Relaxed structures from a DFT study of randomly placed Cu atoms on Al sites in IrAl (Pm-3m); 11.8 per 100 lattice sites, or 24% of the Al sites

They can include metastable forms, forms that only their symmetry keeps from distorting, and reference structures, such as a clean host or a free molecule. Many lattices were held, and may come from another functional. Learned potentials proposed many of the starting structures, and made any amorphous part.

A periodic cell (81 Al, 25 Cu and 106 Ir atoms), relaxed in PBEsol with the lattice free:
212
Lattice="0.0006 -11.9094 5.9568 2.9807 -5.9549 -11.9138 14.8985 2.9763 2.9777" pbc="T T T"
Al 4.456 -7.47 -10.408
Ir 2.976 -5.963 -8.972
Ir 2.974 -8.92 -8.922
Ir 5.958 -8.94 -8.924
Ir 5.96 -5.965 -8.95
Ir 8.933 -5.961 -8.911
Ir 11.905 -5.961 -8.908
Al 16.393 -4.504 -7.477
Al 4.441 -13.386 -7.449
Al 4.43 -10.381 -7.392
Al 7.477 -10.415 -7.431
Cu 10.434 -10.402 -7.431
Al 10.426 -7.468 -7.436
Cu 4.452 -7.426 -7.412
Al 7.412 -7.442 -7.394
Al 13.456 -7.438 -7.428
Al 4.442 -4.477 -7.412
Al 7.461 -4.463 -7.429
Al 10.422 -4.466 -7.427
Al 13.421 -4.475 -7.446
Ir 3.001 -14.908 -5.986
Ir 5.962 -14.889 -5.971
Ir 2.999 -11.937 -5.965
Ir 5.966 -11.931 -5.969
Ir 8.93 -11.902 -5.958
Ir 11.933 -11.907 -5.977
Ir 5.967 -8.959 -5.96
Ir 14.903 -8.937 -5.962
Ir 5.978 -5.947 -5.968
Ir 5.963 -2.976 -5.991
Ir 8.95 -2.961 -5.987
Ir 11.939 -2.979 -5.957
Ir 14.912 -2.979 -5.978
Ir 2.956 -8.932 -5.929
Ir 8.94 -8.932 -5.93
Ir 11.914 -8.899 -5.937
Ir 8.962 -5.956 -5.947
Ir 2.967 -5.926 -5.942
Ir 11.926 -5.945 -5.931
Ir 14.902 -5.933 -5.932
Ir 2.972 -2.954 -5.944
Al 4.464 -16.395 -4.49
Al 7.441 -16.386 -4.452
Al 7.484 -13.398 -4.473
Cu 10.44 -13.397 -4.479
Al 13.379 -13.361 -4.469
Al 10.458 -10.452 -4.467
Cu 4.448 -10.435 -4.47
Al 7.41 -10.406 -4.464
Cu 13.437 -10.42 -4.465
Cu 16.376 -10.393 -4.45
Cu 16.393 -7.474 -4.471
Al 4.456 -7.438 -4.508
Cu 7.437 -7.433 -4.462
Al 10.412 -7.443 -4.458
Cu 1.52 -4.462 -4.477
Al 13.44 -4.459 -4.464
Cu 7.421 -4.445 -4.48
Al 10.394 -4.416 -4.469
Cu 10.401 -1.48 -4.476
Al 13.427 -1.481 -4.482
Cu 16.406 -1.479 -4.457
Al 4.433 -13.38 -4.45
Al 13.45 -7.482 -4.444
Cu 4.48 -4.451 -4.447
Al 16.434 -4.451 -4.421
Ir 3.006 -14.91 -3.002
Ir 5.964 -14.901 -3.013
Ir 8.945 -14.897 -2.985
Ir 11.922 -14.909 -2.974
Ir 14.907 -14.891 -2.992
Ir 5.963 -11.929 -2.992
Ir 8.925 -11.915 -2.99
Ir 11.92 -11.92 -2.97
Ir 14.92 -11.938 -2.992
Ir 5.943 -8.947 -2.96
Ir 8.934 -8.943 -2.984
Ir 11.901 -8.918 -2.967
Ir 2.984 -5.954 -2.967
Ir 5.972 -5.966 -2.98
Ir 8.959 -5.953 -2.975
Ir 11.918 -5.943 -2.978
Ir 14.888 -5.949 -2.961
Ir 2.98 -2.953 -2.965
Ir 5.973 -2.965 -2.979
Ir 8.941 -2.962 -2.966
Ir 11.932 -2.972 -2.987
Ir 14.893 -2.952 -2.99
Ir 2.96 -11.909 -2.95
Ir 2.968 -8.932 -2.947
Ir 14.899 -8.939 -2.947
Cu 4.464 -13.414 -1.48
Al 7.407 -13.401 -1.479
Al 10.427 -13.371 -1.493
Al 13.43 -13.402 -1.513
Al 16.402 -13.373 -1.474
Al 1.492 -10.424 -1.491
Al 4.462 -10.447 -1.53
Al 7.467 -10.436 -1.499
Cu 10.415 -10.432 -1.485
Al 13.414 -10.441 -1.523
Cu 16.404 -10.434 -1.51
Al 10.418 -7.467 -1.503
Al 13.421 -7.46 -1.502
Al 16.421 -7.463 -1.518
Al 1.502 -7.421 -1.527
Al 4.472 -7.398 -1.513
Al 7.436 -7.443 -1.543
Al 1.507 -4.463 -1.525
Al 7.428 -4.457 -1.535
Cu 4.489 -4.444 -1.532
Al 10.415 -4.447 -1.508
Al 13.446 -4.449 -1.515
Cu 16.389 -4.427 -1.476
Al 1.492 -1.513 -1.486
Cu 4.483 -1.523 -1.492
Al 7.407 -1.461 -1.495
Al 10.421 -1.489 -1.518
Al 13.44 -1.485 -1.478
Ir 2.962 -11.888 0.022
Ir 5.935 -11.874 -0.009
Ir 8.914 -11.908 -0.009
Ir 11.937 -11.909 -0.001
Ir 14.899 -11.907 -0.003
Ir 2.982 -8.919 0.014
Ir 5.95 -8.923 -0.001
Ir 8.918 -8.918 0.005
Ir 11.911 -8.925 0.01
Ir 14.892 -8.939 0.023
Ir 2.996 -5.954 0.021
Ir 5.977 -5.961 0.015
Ir 11.912 -5.952 -0.012
Ir 14.888 -5.969 0.006
Ir 8.938 -5.948 -0.004
Ir 2.983 -2.986 0.019
Ir 5.966 -3.007 0.009
Ir 8.938 -2.99 -0.006
Ir 11.909 -2.99 -0.024
Ir 14.888 -2.977 -0.001
Ir 2.971 -0.003 -0.004
Ir 5.944 -0.001 0.025
Ir 8.942 -0.021 0.018
Ir 11.904 -0.019 -0.022
Ir 14.894 0.005 -0.009
Al 1.496 -13.439 1.503
Al 4.499 -13.43 1.483
Cu 7.449 -13.413 1.478
Al 7.434 -10.46 1.511
Al 10.417 -10.458 1.458
Al 16.435 -10.464 1.463
Al 1.49 -10.431 1.501
Al 4.465 -10.418 1.49
Al 13.418 -10.432 1.482
Al 13.411 -7.451 1.468
Al 1.49 -7.414 1.481
Al 4.486 -7.427 1.503
Al 7.451 -7.439 1.482
Al 10.417 -7.444 1.494
Al 4.47 -4.452 1.481
Al 10.43 -4.451 1.494
Al 1.455 -4.447 1.491
Al 7.446 -4.42 1.519
Al 13.417 -4.429 1.471
Al 4.494 -1.502 1.476
Cu 7.434 -1.506 1.492
Al 10.416 -1.498 1.49
Cu 13.407 -1.48 1.495
Cu 13.401 1.445 1.477
Al 7.442 1.47 1.468
Al 10.455 1.468 1.499
Ir 2.969 -11.89 2.983
Ir 5.932 -11.891 2.962
Ir 8.943 -11.903 2.977
Ir 11.925 -11.904 2.973
Ir 14.888 -11.883 2.972
Ir 2.985 -8.919 2.984
Ir 5.958 -8.914 2.973
Ir 8.943 -8.925 2.971
Ir 11.916 -8.938 2.975
Ir 14.893 -8.931 2.983
Ir 0.03 -5.959 2.972
Ir 5.969 -5.954 2.981
Ir 8.947 -5.954 2.967
Ir 11.931 -5.96 2.961
Ir 14.902 -5.957 2.972
Ir 2.99 -5.947 2.989
Ir 5.939 -2.969 3.004
Ir 8.953 -2.969 2.991
Ir 11.921 -3.001 2.963
Ir 14.916 -2.993 2.963
Ir 11.906 -0.016 2.974
Ir 14.902 -0.013 2.964
Al 4.51 -10.456 4.477
Al 1.49 -10.426 4.468
Cu 7.45 -10.439 4.468
Al 10.389 -10.447 4.478
Al 13.402 -10.444 4.484
Al 4.476 -7.435 4.48
Al 7.463 -7.441 4.51
Al 10.437 -7.443 4.482
Al 13.407 -7.442 4.466
Al 10.414 -4.441 4.499
Al 13.416 -4.423 4.491
Cu 13.412 -1.491 4.48
Ir 11.92 -8.936 5.946
Ir 14.895 -8.929 5.947
Ir 11.942 -5.966 5.93
Ir 14.915 -5.961 5.934
Ir 8.959 -8.951 5.966
Ir 5.946 -8.938 5.951
Al 13.407 -7.443 7.439
Ir 14.894 -8.938 8.915

A periodic cell (81 Al, 25 Cu and 106 Ir atoms), relaxed in PBEsol with the lattice free:
212
Lattice="-2.9804 11.9128 5.9574 2.9808 -5.9558 11.9138 14.9035 2.9785 0.0003" pbc="T T T"
Cu 1.484 1.508 1.502
Al 4.428 1.509 1.479
Al 7.47 1.504 1.481
Cu 10.459 1.475 1.484
Al 7.443 4.49 1.485
Al 10.444 4.463 1.453
Al 13.462 4.469 1.487
Ir 2.996 -0.009 2.976
Ir 5.948 0.016 2.958
Ir -0.015 2.987 2.983
Ir 3.011 2.985 2.974
Ir 5.961 2.985 2.953
Ir 8.931 3.005 2.974
Ir 11.931 3.013 2.974
Ir 14.911 2.985 2.999
Ir 0.011 5.967 2.983
Ir 2.994 5.962 2.965
Ir 5.975 5.955 2.955
Ir 8.943 5.97 2.979
Ir 11.911 5.959 2.962
Al 1.497 1.517 4.446
Al 10.449 1.499 4.435
Al 13.411 1.485 4.416
Al 1.485 -1.483 4.474
Al 4.471 -1.489 4.484
Al 4.472 1.503 4.497
Al 7.447 1.496 4.473
Cu 1.475 4.476 4.477
Al 4.436 4.5 4.485
Al 7.452 4.466 4.497
Al 10.444 4.467 4.459
Al 13.41 4.496 4.486
Cu -1.496 7.423 4.457
Al 1.497 7.42 4.479
Cu 4.477 7.457 4.489
Al 7.426 7.453 4.477
Al 10.459 7.452 4.484
Cu 13.431 7.471 4.466
Al 7.454 10.422 4.524
Al 10.455 10.422 4.522
Ir 2.966 -0.008 5.931
Ir 5.973 -0.005 5.93
Ir 2.976 2.971 5.935
Ir 5.974 2.98 5.918
Ir 8.953 5.949 5.949
Ir 11.91 5.95 5.948
Ir 5.971 5.954 5.927
Ir 8.959 0.005 5.967
Ir 11.933 -0.001 5.962
Ir 14.895 -0.004 5.961
Ir 0.003 2.962 5.955
Ir 8.972 2.964 5.953
Ir 11.931 2.962 5.956
Ir 14.896 2.961 5.958
Ir -0.006 5.961 5.98
Ir 2.978 5.972 5.956
Ir -0.001 8.936 5.993
Ir 5.95 8.941 5.966
Ir 8.934 8.901 5.953
Ir 11.932 8.915 5.975
Ir 2.967 8.957 5.975
Ir 0.001 11.903 5.956
Ir 2.966 11.926 5.968
Ir 5.926 11.912 5.962
Ir 8.945 11.894 5.954
Ir 11.951 11.904 5.989
Al 10.444 -1.494 7.448
Al 1.487 1.497 7.447
Cu 4.468 1.508 7.45
Al 13.426 1.516 7.45
Al 1.524 4.478 7.428
Cu 4.492 4.476 7.424
Cu 7.42 4.471 7.445
Al 10.451 4.481 7.446
Cu 4.466 7.41 7.428
Al 7.404 7.431 7.449
Al 13.428 7.408 7.45
Al 1.484 10.412 7.439
Al 4.489 10.397 7.448
Al 13.403 10.389 7.444
Cu 10.423 13.382 7.447
Al 1.524 -1.488 7.459
Cu 4.464 -1.467 7.463
Al 7.418 -1.475 7.461
Al 7.411 1.521 7.454
Al 10.447 1.487 7.484
Cu 13.419 4.491 7.461
Al 1.501 7.423 7.453
Al 10.435 7.473 7.47
Al -1.517 10.449 7.458
Cu 7.459 10.432 7.453
Cu 10.423 10.416 7.463
Ir 2.978 -3.019 8.922
Ir 5.959 -3.007 8.923
Ir 8.945 -2.971 8.941
Ir 2.97 0.011 8.918
Ir 5.971 0.006 8.918
Ir 8.947 -0.013 8.929
Ir 11.942 -0.008 8.924
Ir 14.914 0.002 8.926
Ir 0.02 2.981 8.933
Ir 2.979 2.992 8.899
Ir 5.959 3 8.935
Ir 8.95 2.982 8.92
Ir 11.941 2.981 8.94
Ir 14.907 2.97 8.946
Ir 8.937 5.944 8.922
Ir 0.008 5.959 8.941
Ir 2.988 5.968 8.946
Ir 11.91 5.958 8.94
Ir 0.005 8.933 8.944
Ir 8.911 8.907 8.936
Ir 2.967 8.955 8.949
Ir 5.929 11.934 8.944
Ir 8.938 11.909 8.948
Ir 5.95 5.956 8.962
Ir 5.937 8.938 8.962
Ir 11.937 8.919 8.95
Ir 11.956 11.909 8.953
Al 1.542 -1.47 10.411
Cu 4.465 -1.46 10.389
Al 7.393 -1.475 10.412
Al 10.465 -1.459 10.426
Cu 13.425 -1.495 10.437
Al 16.379 -1.491 10.423
Al 1.556 1.529 10.434
Cu 4.476 1.493 10.393
Al 7.412 1.505 10.406
Cu 10.438 1.505 10.409
Al 13.41 1.478 10.427
Al 4.437 4.432 10.433
Cu 1.5 4.453 10.409
Al 7.426 4.465 10.41
Al 10.425 4.469 10.414
Al 13.427 4.508 10.393
Al 1.507 7.398 10.423
Al 4.476 7.437 10.412
Al 7.454 7.428 10.418
Cu 10.427 7.433 10.414
Cu 13.415 7.434 10.436
Al 4.47 10.443 10.423
Al 7.447 10.429 10.381
Al 10.422 10.394 10.375
Al 13.418 10.393 10.428
Al 4.462 -4.454 10.45
Ir 2.976 -2.97 11.908
Ir 5.965 -2.974 11.903
Ir 8.933 -2.969 11.898
Ir 11.896 -2.968 11.916
Ir 14.926 -2.955 11.921
Ir 2.994 -0.004 11.916
Ir 5.956 0.008 11.928
Ir 8.933 0.001 11.892
Ir 11.93 0.018 11.929
Ir 14.923 0.027 11.911
Ir 2.992 2.982 11.924
Ir 5.968 2.982 11.923
Ir 8.94 2.974 11.899
Ir 11.936 2.993 11.915
Ir 14.904 2.983 11.882
Ir 0.012 5.946 11.929
Ir 11.905 5.943 11.927
Ir 14.904 5.949 11.909
Ir 2.98 5.963 11.934
Ir 5.952 5.971 11.926
Ir 8.932 5.955 11.914
Ir -0.003 8.923 11.897
Ir 2.988 8.932 11.907
Ir 5.959 8.95 11.934
Ir 8.927 8.944 11.92
Ir 11.902 8.943 11.923
Al 4.467 -1.493 13.418
Al 7.44 -1.459 13.384
Cu 1.5 1.481 13.418
Al 4.437 1.517 13.39
Al 7.435 1.513 13.421
Al 10.434 1.496 13.364
Al 13.43 1.51 13.404
Al 16.401 1.536 13.417
Al 1.521 4.417 13.382
Cu 4.484 4.453 13.431
Cu 7.436 4.458 13.399
Al 10.41 4.463 13.398
Al 13.438 4.471 13.388
Al 1.483 7.446 13.395
Al 4.457 7.414 13.412
Al 7.453 7.417 13.41
Al 10.429 7.434 13.382
Al 13.413 7.43 13.385
Al 10.441 10.414 13.429
Al 13.418 10.4 13.396
Ir 2.972 2.981 14.929
Ir 5.962 2.977 14.906
Ir 8.972 2.978 14.882
Ir 11.919 2.982 14.893
Ir 14.872 2.984 14.889
Ir -0.001 5.934 14.896
Ir 2.951 5.948 14.911
Ir 11.916 5.942 14.896
Ir 5.964 5.966 14.917
Ir 8.958 5.955 14.904
Ir 14.881 5.96 14.895
Ir 8.942 8.914 14.893
Ir 11.929 8.906 14.894
Al 1.478 4.416 16.396
Al 4.46 4.449 16.373
Al 7.457 4.438 16.369
Al 4.456 7.442 16.368
Al 7.452 7.432 16.385
Al 13.422 7.42 16.43
Al 10.443 7.45 16.435
Ir 0.016 5.958 17.855

A periodic cell (81 Al, 25 Cu and 106 Ir atoms), relaxed in PBEsol with the lattice free:
212
Lattice="-0.0002 -5.9573 11.9146 -8.9437 8.9339 5.9565 -11.9228 -8.9326 -2.9767" pbc="T T T"
Cu -13.422 -7.401 -1.493
Al -10.463 -7.404 -1.521
Ir -11.907 -8.925 0.005
Ir -14.904 -5.951 0.016
Ir -11.916 -5.964 -0.003
Ir -8.935 -5.965 -0.016
Ir -8.927 -2.982 -0.004
Ir -5.957 -3.001 0.004
Al -13.4 -7.414 1.512
Al -10.441 -7.393 1.519
Al -16.408 -4.492 1.51
Al -13.4 -4.495 1.479
Cu -10.448 -4.476 1.497
Al -7.48 -4.481 1.519
Al -4.435 -4.474 1.498
Al -13.408 -1.506 1.499
Al -10.451 -1.525 1.495
Al -7.464 -1.476 1.486
Al -4.461 -1.467 1.49
Al -1.475 -1.488 1.475
Cu -4.471 1.498 1.461
Ir -11.907 -8.939 2.977
Ir -8.942 -8.945 2.971
Ir -14.918 -5.955 2.987
Ir -8.93 -5.967 2.979
Ir -5.947 -5.966 2.983
Ir -11.93 -5.94 3.004
Ir -17.874 -2.971 2.972
Ir -14.906 -2.97 2.98
Ir -11.947 -2.974 2.997
Ir -8.935 -2.96 2.972
Ir -5.942 -2.984 2.964
Ir -2.974 -2.976 2.995
Ir -20.855 -0.007 2.985
Ir -17.881 0.007 2.999
Ir -14.906 0.007 2.982
Ir -11.918 0.001 2.971
Ir -8.956 0.001 2.979
Ir -5.971 -0.005 2.985
Ir -2.958 0.002 2.98
Ir -8.948 2.98 2.97
Ir -5.952 2.981 2.977
Al -4.45 -1.465 4.447
Al -13.379 4.439 4.446
Al -13.406 -10.412 4.473
Al -10.438 -10.437 4.464
Cu -13.405 -7.435 4.476
Cu -10.446 -7.415 4.475
Al -7.485 -7.419 4.469
Cu -16.405 -4.489 4.477
Al -13.423 -4.491 4.48
Cu -10.398 -4.479 4.456
Cu -7.476 -4.467 4.472
Al -4.486 -4.467 4.469
Al -19.391 -1.498 4.458
Al -16.414 -1.515 4.46
Al -13.412 -1.466 4.463
Al -10.43 -1.514 4.477
Al -7.442 -1.502 4.453
Al -1.482 -1.467 4.478
Al -16.376 1.507 4.47
Cu -13.405 1.495 4.485
Al -10.457 1.524 4.466
Al -7.462 1.522 4.453
Al -4.463 1.495 4.455
Cu -7.454 4.441 4.477
Cu -10.423 4.458 4.478
Ir -5.938 -2.976 5.944
Ir -0.014 -2.98 5.946
Ir -8.942 -0.002 5.939
Ir -5.971 -0.014 5.946
Ir -11.936 -11.91 5.953
Ir -14.914 -8.945 5.96
Ir -11.909 -8.946 5.959
Ir -8.943 -8.946 5.963
Ir -8.934 -5.964 5.99
Ir -5.94 -5.969 5.957
Ir -14.912 -5.948 5.982
Ir -11.915 -5.939 5.978
Ir -17.893 -2.959 5.952
Ir -14.908 -2.958 5.96
Ir -11.946 -2.974 5.951
Ir -8.921 -2.963 5.952
Ir -2.976 -2.985 5.951
Ir -17.897 0.011 5.954
Ir -14.925 0 5.965
Ir -11.914 0 5.95
Ir -2.985 -0.008 5.961
Ir -14.912 2.993 5.971
Ir -11.93 2.974 5.974
Ir -8.951 2.961 5.954
Ir -5.958 2.958 5.959
Ir -8.942 5.946 5.951
Ir -11.941 5.95 5.96
Al -13.421 -10.413 7.45
Al -4.467 -7.47 7.448
Al -16.398 -7.44 7.445
Al -13.408 -7.435 7.411
Al -10.441 -7.435 7.432
Al -16.419 -4.477 7.416
Al -7.455 -4.475 7.413
Al -1.456 -4.471 7.448
Al -10.433 -4.436 7.414
Al -19.393 -1.508 7.435
Al -13.388 -1.493 7.438
Cu -10.429 -1.501 7.441
Al -4.479 -1.47 7.436
Al -16.415 1.508 7.449
Al -13.409 1.495 7.423
Al -7.44 1.49 7.434
Cu -10.434 4.459 7.423
Al -7.459 4.451 7.448
Al -10.447 -10.444 7.47
Al -7.456 -7.443 7.453
Al -13.416 -4.482 7.458
Al -4.465 -4.474 7.465
Al -16.407 -1.49 7.452
Al -7.481 -1.499 7.47
Al -10.415 1.492 7.476
Cu -4.47 1.51 7.454
Ir -11.929 -11.892 8.92
Ir -8.931 -11.901 8.935
Ir -14.912 -8.911 8.939
Ir -11.928 -8.909 8.926
Ir -8.937 -8.926 8.927
Ir -17.881 -5.963 8.941
Ir -11.91 -5.955 8.949
Ir -5.967 -5.959 8.93
Ir -2.977 -5.952 8.927
Ir -17.884 -2.979 8.927
Ir -14.91 -2.975 8.922
Ir -11.927 -2.982 8.932
Ir -8.946 -3.014 8.936
Ir -5.957 -2.994 8.902
Ir -2.981 -2.984 8.909
Ir -14.91 0.001 8.936
Ir -11.939 -0.01 8.929
Ir -8.928 -0.008 8.924
Ir -5.956 -0.011 8.932
Ir -8.944 2.971 8.931
Ir -5.97 2.961 8.94
Ir -8.956 5.967 8.934
Ir -5.965 -8.93 8.952
Ir -14.904 -5.956 8.951
Ir -8.943 -5.956 8.956
Ir -11.932 2.982 8.953
Cu -13.398 -10.452 10.416
Cu -10.462 -10.417 10.439
Al -7.48 -10.43 10.422
Al -10.432 -7.471 10.438
Al -7.445 -7.451 10.44
Al -16.421 -7.439 10.435
Al -13.411 -7.447 10.434
Cu -19.384 -4.475 10.421
Al -16.403 -4.466 10.429
Cu -13.407 -4.457 10.425
Al -10.461 -4.457 10.433
Al -16.417 -1.506 10.42
Al -13.41 -1.517 10.445
Al -10.399 -1.47 10.403
Cu -7.439 -1.501 10.416
Al -4.491 -1.522 10.425
Al -13.374 1.484 10.413
Cu -10.421 1.478 10.431
Al -7.484 1.487 10.413
Al -10.403 4.437 10.398
Cu -7.453 4.456 10.426
Al -4.464 -7.409 10.454
Cu -4.473 -4.465 10.465
Al -1.484 -4.461 10.458
Al -7.429 -4.432 10.453
Ir -14.915 -8.928 11.921
Ir -11.941 -8.926 11.913
Ir -17.888 -5.954 11.939
Ir -14.898 -5.953 11.927
Ir -11.921 -5.953 11.929
Ir -8.961 -5.961 11.907
Ir -5.983 -5.978 11.922
Ir -2.96 -5.963 11.918
Ir -17.896 -2.974 11.917
Ir -14.92 -2.981 11.906
Ir -11.909 -2.972 11.906
Ir -8.959 -2.972 11.903
Ir -5.96 -2.962 11.923
Ir -2.978 -2.956 11.889
Ir -14.917 0.011 11.892
Ir -11.921 0.003 11.911
Ir -8.936 -0.012 11.935
Ir -5.961 0.005 11.919
Ir -11.927 2.989 11.923
Ir -8.946 2.976 11.923
Al -16.389 -7.433 13.399
Cu -19.389 -4.453 13.404
Al -16.424 -4.454 13.413
Al -10.396 -4.453 13.402
Cu -7.444 -4.454 13.402
Al -13.408 -4.432 13.406
Al -16.37 -1.5 13.389
Cu -13.415 -1.485 13.394
Al -10.468 -1.493 13.431
Al -7.451 -1.519 13.397
Al -4.438 -1.518 13.404
Al -10.409 1.489 13.395
Al -7.46 1.503 13.417
Ir -14.911 -2.973 14.901
Ir -11.923 -2.991 14.88
Ir -11.936 0.023 14.898
Ir -8.931 -0.011 14.889
Ir -5.954 -0.005 14.891
Ir -8.951 2.974 14.911
Al -10.431 1.464 16.381
Al -7.458 1.473 16.402
